Relaxed structures: Im-3m Nb(110) on Cmcm InPO4(112)

14 cells of Nb(110) on 2 of InPO4(112), with [2-2-1] along [1-10]; the film is strained by +2.6% and −3.2% in the plane and +0.9% along its normal. The learned potential PET-MAD placed the film on the substrate, for up to three pairs of terminations. DFT then relaxed up to 6 Å on each side of the interface, with the rest of the substrate held and the rest of the film rigid, and the same atoms of each slab alone.

The interface (In28Nb70O112P28), relaxed in r2SCAN+rVV10:
238
Lattice="9.5663 0 0 1.1544 11.1517 0 0 0 43.2" pbc="T T F"
O 5.574 7.843 6.947
O 10.357 7.843 6.947
O 3.826 5.904 6.999
O 8.609 5.904 6.999
O 3.449 2.32 7.552
O 8.232 2.32 7.552
O 5.493 11.113 7.588
O 10.276 11.113 7.588
P 4.383 7.202 7.681
P 9.166 7.202 7.681
O 3.388 8.352 7.857
O 8.171 8.352 7.857
In 1.668 9.379 8.086
In 6.451 9.379 8.086
In 4.026 4.188 8.159
In 8.81 4.188 8.159
P 3.593 1.03 8.426
P 8.376 1.03 8.426
O 2.212 0.46 8.811
O 6.995 0.46 8.811
O 1.129 3.876 8.993
O 5.913 3.876 8.993
O 4.908 6.69 9.034
O 9.691 6.69 9.034
O 4.333 1.461 9.697
O 9.117 1.461 9.697
O 3.198 4.528 10.098
O 7.981 4.528 10.098
O 1.635 9.83 10.198
O 6.418 9.83 10.198
P 1.704 4.117 10.393
P 6.488 4.117 10.393
O 2.466 7.53 10.475
O 7.25 7.53 10.475
In 1.203 0.744 10.696
In 5.986 0.744 10.696
In 4.138 6.345 10.901
In 8.921 6.345 10.901
O 1.09 5.21 11.232
O 5.874 5.21 11.232
P 1.765 8.633 11.22
P 6.548 8.633 11.22
O 1.687 2.832 11.263
O 6.47 2.832 11.263
O 5.103 8.193 11.594
O 9.886 8.193 11.594
O 2.849 0.166 11.817
O 7.632 0.166 11.817
O 2.428 9.131 12.483
O 7.211 9.131 12.483
O 0.184 1.054 12.774
O 4.967 1.054 12.774
O 3.543 6.422 12.933
O 8.326 6.422 12.933
P 3.503 0.617 13.109
P 8.287 0.617 13.109
O 4.242 4.049 13.126
O 9.025 4.049 13.126
In 1.155 2.9 13.496
In 5.938 2.9 13.496
In 4.123 8.475 13.496
In 8.906 8.475 13.496
O 2.85 1.75 13.866
O 7.633 1.75 13.866
P 3.589 5.182 13.884
P 8.372 5.182 13.884
O 4.704 10.528 14.06
O 9.487 10.528 14.06
O 2.125 4.745 14.219
O 6.908 4.745 14.219
O 1.036 7.819 14.51
O 5.819 7.819 14.51
O 4.242 5.619 15.175
O 9.025 5.619 15.175
O 3.153 8.693 15.466
O 7.936 8.693 15.466
O 0.574 2.91 15.625
O 5.357 2.91 15.625
O 1.273 0.536 15.818
O 6.057 0.536 15.818
P 1.689 8.256 15.801
P 6.472 8.256 15.801
In 1.155 4.963 16.188
In 5.938 4.963 16.188
In 4.123 10.538 16.188
In 8.906 10.538 16.188
P 0.62 1.669 16.576
P 5.403 1.669 16.576
O 1.036 9.389 16.558
O 5.819 9.389 16.558
O 1.735 7.016 16.752
O 6.518 7.016 16.752
O 3.939 1.232 16.911
O 8.722 1.232 16.911
O 2.85 4.306 17.202
O 7.633 4.306 17.202
O 1.273 2.106 17.867
O 6.057 2.106 17.867
O 4.967 5.181 18.158
O 9.75 5.181 18.158
O 3.543 10.549 18.317
O 8.326 10.549 18.317
P 3.503 4.744 18.493
P 8.287 4.744 18.493
O 4.242 8.175 18.511
O 9.025 8.175 18.511
In 2.969 1.45 18.88
In 7.752 1.45 18.88
In 1.155 7.026 18.88
In 5.938 7.026 18.88
O 2.85 5.876 19.25
O 7.633 5.876 19.25
P 3.589 9.308 19.268
P 8.372 9.308 19.268
O 3.549 3.503 19.444
O 8.332 3.503 19.444
O 2.125 8.871 19.603
O 6.908 8.871 19.603
O 4.664 0.794 19.894
O 9.447 0.794 19.894
O 4.215 9.697 20.598
O 9.002 9.71 20.589
O 1.972 1.745 20.823
O 6.726 1.759 20.829
O 5.393 7.128 21.029
O 10.17 7.158 21.002
O 5.851 4.692 21.125
P 0.519 1.282 21.184
P 5.278 1.277 21.197
O 1.108 4.744 21.171
In 7.68 3.647 21.447
In 2.892 3.647 21.494
In 1.257 9.157 21.593
In 6.033 9.153 21.592
O 4.553 2.382 21.939
O 9.393 2.416 21.901
P 5.22 5.83 21.913
P 10.009 5.884 21.915
O 0.607 0.034 22.148
O 3.707 5.538 22.142
O 8.506 5.53 22.119
O 5.36 0.047 22.174
O 7.486 8.24 23.019
O 5.782 6.105 23.284
O 0.948 6.283 23.286
O 2.653 8.518 23.276
O 9.652 9.455 23.359
O 4.914 9.561 23.411
O 7.21 3.644 23.502
O 2.255 3.718 23.543
O 7.752 1.203 23.596
O 2.743 1.284 23.854
P 8.35 8.985 24.014
P 3.783 8.901 24.204
In 9.428 0.111 24.311
P 7.146 2.358 24.324
In 7.573 5.72 24.282
In 4.588 0.205 24.387
In 2.667 5.862 24.408
P 2.44 2.586 24.541
O 7.625 10.181 24.649
O 5.707 2.084 24.741
O 4.317 7.689 25.014
O 8.73 8.165 25.305
O 3.352 9.853 25.398
O 1.179 2.444 25.453
O 3.561 3.032 25.583
O 7.869 2.671 25.686
Nb 7.343 9.761 26.826
Nb 5.035 1.73 26.917
Nb 4.088 4.837 26.938
Nb 8.403 6.534 26.892
Nb 5.683 7.289 26.858
Nb 0.893 0.032 26.962
Nb 9.455 3.47 27.023
Nb 6.776 4.232 27.02
Nb 3.074 8.077 26.954
Nb 10.008 8.892 27.011
Nb 7.79 0.906 27.115
Nb 4.755 10.515 27.073
Nb 1.494 5.751 27.153
Nb 2.419 2.437 27.345
Nb 5.682 0.138 29.311
Nb 7.242 2.542 29.329
Nb 4.648 3.339 29.33
Nb 6.245 5.762 29.299
Nb 3.647 6.53 29.311
Nb 0.959 7.339 29.343
Nb 7.858 8.117 29.274
Nb 5.24 8.888 29.293
Nb 2.552 9.685 29.338
Nb 9.457 10.485 29.331
Nb 3.021 0.885 29.429
Nb 0.298 1.738 29.351
Nb 1.964 4.146 29.417
Nb 8.858 4.956 29.353
Nb 0.879 0.149 31.663
Nb 7.795 0.946 31.663
Nb 5.144 1.742 31.663
Nb 2.494 2.539 31.663
Nb 9.409 3.336 31.663
Nb 6.758 4.132 31.663
Nb 4.108 4.929 31.663
Nb 1.457 5.725 31.663
Nb 8.372 6.522 31.663
Nb 5.721 7.318 31.663
Nb 3.071 8.115 31.663
Nb 9.986 8.911 31.663
Nb 7.336 9.708 31.663
Nb 4.685 10.504 31.663
Nb 5.664 0.148 34.027
Nb 3.013 0.945 34.027
Nb 0.363 1.742 34.027
Nb 7.278 2.538 34.027
Nb 4.627 3.335 34.027
Nb 1.977 4.131 34.027
Nb 8.892 4.928 34.027
Nb 6.241 5.724 34.027
Nb 3.591 6.521 34.027
Nb 0.94 7.317 34.027
Nb 7.855 8.114 34.027
Nb 5.205 8.911 34.027
Nb 2.554 9.707 34.027
Nb 9.469 10.504 34.027
Nb 0.882 0.146 36.27
Nb 7.798 0.942 36.27
Nb 5.147 1.739 36.27
Nb 2.496 2.535 36.27
Nb 9.412 3.332 36.27
Nb 6.761 4.129 36.27
Nb 4.11 4.925 36.27
Nb 1.459 5.722 36.27
Nb 8.375 6.518 36.27
Nb 5.724 7.315 36.27
Nb 3.073 8.111 36.27
Nb 9.989 8.908 36.27
Nb 7.338 9.704 36.27
Nb 4.687 10.501 36.27

The strained slab of Im-3m Nb(110) alone (Nb70), relaxed in r2SCAN+rVV10:
70
Lattice="9.5663 0 0 1.1544 11.1517 0 0 0 22.4" pbc="T T F"
Nb 0.869 0.222 6.575
Nb 7.785 1.019 6.575
Nb 5.134 1.815 6.575
Nb 2.483 2.612 6.575
Nb 9.399 3.408 6.575
Nb 6.748 4.205 6.575
Nb 4.097 5.002 6.575
Nb 1.446 5.798 6.575
Nb 8.362 6.595 6.575
Nb 5.711 7.391 6.575
Nb 3.06 8.188 6.575
Nb 9.976 8.984 6.575
Nb 7.325 9.781 6.575
Nb 4.674 10.577 6.575
Nb 5.652 0.223 8.839
Nb 3.001 1.02 8.839
Nb 0.35 1.816 8.839
Nb 7.266 2.613 8.839
Nb 4.615 3.409 8.839
Nb 1.964 4.206 8.839
Nb 8.88 5.002 8.839
Nb 6.229 5.799 8.839
Nb 3.578 6.595 8.839
Nb 0.927 7.392 8.839
Nb 7.843 8.188 8.839
Nb 5.192 8.985 8.839
Nb 2.542 9.781 8.839
Nb 9.457 10.578 8.839
Nb 0.868 0.224 11.198
Nb 7.784 1.02 11.198
Nb 5.133 1.817 11.198
Nb 2.482 2.613 11.198
Nb 9.398 3.41 11.198
Nb 6.747 4.206 11.198
Nb 4.096 5.003 11.198
Nb 1.446 5.799 11.198
Nb 8.361 6.596 11.198
Nb 5.71 7.393 11.198
Nb 3.06 8.189 11.198
Nb 9.975 8.986 11.198
Nb 7.324 9.782 11.198
Nb 4.674 10.579 11.198
Nb 5.653 0.223 13.562
Nb 3.002 1.019 13.562
Nb 0.351 1.816 13.562
Nb 7.267 2.612 13.562
Nb 4.616 3.409 13.562
Nb 1.966 4.206 13.562
Nb 8.881 5.002 13.562
Nb 6.23 5.799 13.562
Nb 3.579 6.595 13.562
Nb 0.929 7.392 13.562
Nb 7.844 8.188 13.562
Nb 5.193 8.985 13.562
Nb 2.543 9.781 13.562
Nb 9.458 10.578 13.562
Nb 0.871 0.22 15.805
Nb 7.787 1.017 15.805
Nb 5.136 1.813 15.805
Nb 2.485 2.61 15.805
Nb 9.401 3.406 15.805
Nb 6.75 4.203 15.805
Nb 4.099 4.999 15.805
Nb 1.448 5.796 15.805
Nb 8.364 6.593 15.805
Nb 5.713 7.389 15.805
Nb 3.062 8.186 15.805
Nb 9.978 8.982 15.805
Nb 7.327 9.779 15.805
Nb 4.676 10.575 15.805
